Relaxed structures: Fm-3m TaC(100) on P63/mmc Ti3AlC2(0001)

5 cells of TaC(100) on 6 of Ti3AlC2(0001), with [011] along [11-20]; the film is strained by +1.2% and −2.6% in the plane and +0.4% along its normal. The learned potential PET-MAD placed the film on the substrate, for up to three pairs of terminations. DFT then relaxed up to 6 Å on each side of the interface, with the rest of the substrate held and the rest of the film rigid, and the same atoms of each slab alone.

The interface (12 Al, 54 C, 30 Ta and 36 Ti atoms), relaxed in r2SCAN+rVV10:
132
Lattice="3.0669 0 0 0 15.9363 0 0 0 43.2" pbc="T T F"
Al 1.537 2.654 6.705
Al 0.004 5.311 6.705
Al 1.537 7.967 6.705
Al 0.004 10.623 6.705
Al 1.537 13.279 6.705
Al 0.004 15.935 6.705
Ti 3.066 1.77 8.944
Ti 1.532 4.426 8.944
Ti 3.066 7.082 8.944
Ti 1.532 9.738 8.944
Ti 3.066 12.394 8.944
Ti 1.532 15.05 8.944
C 1.533 0.884 10.033
C 3.066 3.54 10.033
C 1.533 6.196 10.033
C 3.066 8.852 10.033
C 1.533 11.508 10.033
C 3.066 14.164 10.033
Ti 3.065 0 11.313
Ti 1.532 2.656 11.313
Ti 3.065 5.312 11.313
Ti 1.532 7.968 11.313
Ti 3.065 10.624 11.313
Ti 1.532 13.28 11.313
C 0 1.771 12.602
C 1.534 4.427 12.602
C 0 7.083 12.602
C 1.534 9.739 12.602
C 0 12.395 12.602
C 1.534 15.051 12.602
Ti 1.534 0.885 13.68
Ti 0 3.541 13.68
Ti 1.534 6.197 13.68
Ti 0 8.854 13.68
Ti 1.534 11.51 13.68
Ti 0 14.166 13.68
Al 0 0 15.961
Al 1.534 2.656 15.961
Al 0 5.312 15.961
Al 1.534 7.968 15.961
Al 0 10.624 15.961
Al 1.534 13.28 15.961
Ti 1.534 0.885 18.241
Ti 0 3.541 18.241
Ti 1.534 6.197 18.241
Ti 0 8.854 18.241
Ti 1.534 11.51 18.241
Ti 0 14.166 18.241
C 0 1.77 19.349
C 1.534 4.427 19.341
C 0 7.076 19.304
C 1.533 9.738 19.271
C 0 12.405 19.302
C 1.533 15.051 19.34
Ti 0 10.617 20.547
Ti 1.533 7.966 20.561
Ti 1.534 13.278 20.628
Ti 1.533 2.667 20.656
Ti 0 5.333 20.65
Ti 0 15.927 20.656
C 0 8.894 21.756
C 1.534 11.467 21.776
C 1.533 0.862 21.941
C 1.533 6.26 21.906
C 0 3.576 21.986
C 0 14.081 21.977
Ti 0 7.306 22.947
Ti 1.533 9.724 22.897
Ti 0 12.155 22.94
Ti 0 1.744 23.033
Ti 1.533 4.543 23.064
Ti 1.533 14.982 23.08
C 1.533 8.115 24.633
C 1.533 11.364 24.822
C 1.533 1.779 24.969
C 1.533 4.904 25.297
Ta 3.067 9.731 25.306
C 1.533 14.574 25.284
Ta 3.067 0.188 25.485
Ta 3.066 3.352 25.498
Ta 3.067 6.443 25.471
Ta 3.066 13.016 25.475
Ta 1.533 8.153 27.539
C 3.067 9.731 27.482
Ta 1.533 11.301 27.504
C 3.067 0.18 27.594
Ta 1.533 1.76 27.586
C 3.067 3.355 27.585
Ta 1.533 4.945 27.602
C 3.067 6.546 27.562
C 3.067 12.919 27.555
Ta 1.533 14.543 27.598
Ta 3.066 6.543 29.749
C 1.533 8.145 29.748
Ta 3.067 9.74 29.707
C 1.533 11.325 29.743
Ta 3.066 12.919 29.746
Ta 0 0.156 29.774
C 1.533 1.764 29.789
Ta 3.066 3.373 29.771
C 1.533 4.956 29.806
C 1.533 14.509 29.804
C 3.067 0.172 31.998
Ta 1.533 1.766 31.998
C 3.067 3.359 31.998
Ta 1.533 4.953 31.998
C 3.067 6.547 31.998
Ta 1.533 8.14 31.998
C 3.067 9.734 31.998
Ta 1.533 11.328 31.998
C 3.067 12.921 31.998
Ta 1.533 14.515 31.998
Ta 0 0.172 34.173
Ta 0 3.359 34.173
Ta 0 6.547 34.173
Ta 0 9.734 34.173
Ta 0 12.921 34.173
C 1.534 1.767 34.251
C 1.534 4.954 34.251
C 1.534 8.141 34.251
C 1.534 11.328 34.251
C 1.534 14.516 34.251
Ta 1.538 1.769 36.313
Ta 1.538 4.957 36.313
Ta 1.538 8.144 36.313
Ta 1.538 11.331 36.313
Ta 1.538 14.518 36.313
C 0.004 0.174 36.542
C 0.004 3.361 36.542
C 0.004 6.549 36.542
C 0.004 9.736 36.542
C 0.004 12.923 36.542

The strained slab of Fm-3m TaC(100) alone (30 C and 30 Ta atoms), relaxed in r2SCAN+rVV10:
60
Lattice="3.0669 0 0 0 15.9363 0 0 0 25.6" pbc="T T F"
C 1.529 1.764 7.149
C 1.529 4.952 7.149
C 1.529 8.139 7.149
C 1.529 11.326 7.149
C 1.529 14.513 7.149
Ta 3.063 0.171 7.36
Ta 3.063 3.358 7.36
Ta 3.063 6.545 7.36
Ta 3.063 9.732 7.36
Ta 3.063 12.92 7.36
C 3.063 0.17 9.431
C 3.063 3.358 9.431
C 3.063 6.545 9.431
C 3.062 9.732 9.431
C 3.062 12.92 9.431
Ta 1.529 1.764 9.498
Ta 1.529 4.951 9.499
Ta 1.529 8.139 9.498
Ta 1.529 11.326 9.499
Ta 1.529 14.513 9.498
Ta 3.062 0.174 11.641
Ta 3.061 3.361 11.641
Ta 3.062 6.547 11.641
Ta 3.063 9.735 11.641
Ta 3.062 12.923 11.641
C 1.528 1.767 11.707
C 1.528 4.954 11.708
C 1.529 8.141 11.707
C 1.529 11.329 11.708
C 1.529 14.516 11.708
C 3.063 0.171 13.913
Ta 1.53 1.765 13.913
C 3.063 3.358 13.913
Ta 1.53 4.952 13.913
C 3.063 6.546 13.913
Ta 1.53 8.139 13.913
C 3.063 9.733 13.913
Ta 1.53 11.327 13.913
C 3.063 12.92 13.913
Ta 1.53 14.514 13.913
Ta 3.064 0.171 16.088
Ta 3.064 3.358 16.088
Ta 3.064 6.546 16.088
Ta 3.064 9.733 16.088
Ta 3.064 12.92 16.088
C 1.531 1.766 16.166
C 1.531 4.953 16.166
C 1.531 8.14 16.166
C 1.531 11.328 16.166
C 1.531 14.515 16.166
Ta 1.534 1.768 18.229
Ta 1.534 4.956 18.229
Ta 1.534 8.143 18.229
Ta 1.534 11.33 18.229
Ta 1.534 14.517 18.229
C 0.001 0.173 18.457
C 0.001 3.36 18.457
C 0.001 6.548 18.457
C 0.001 9.735 18.457
C 0.001 12.922 18.457
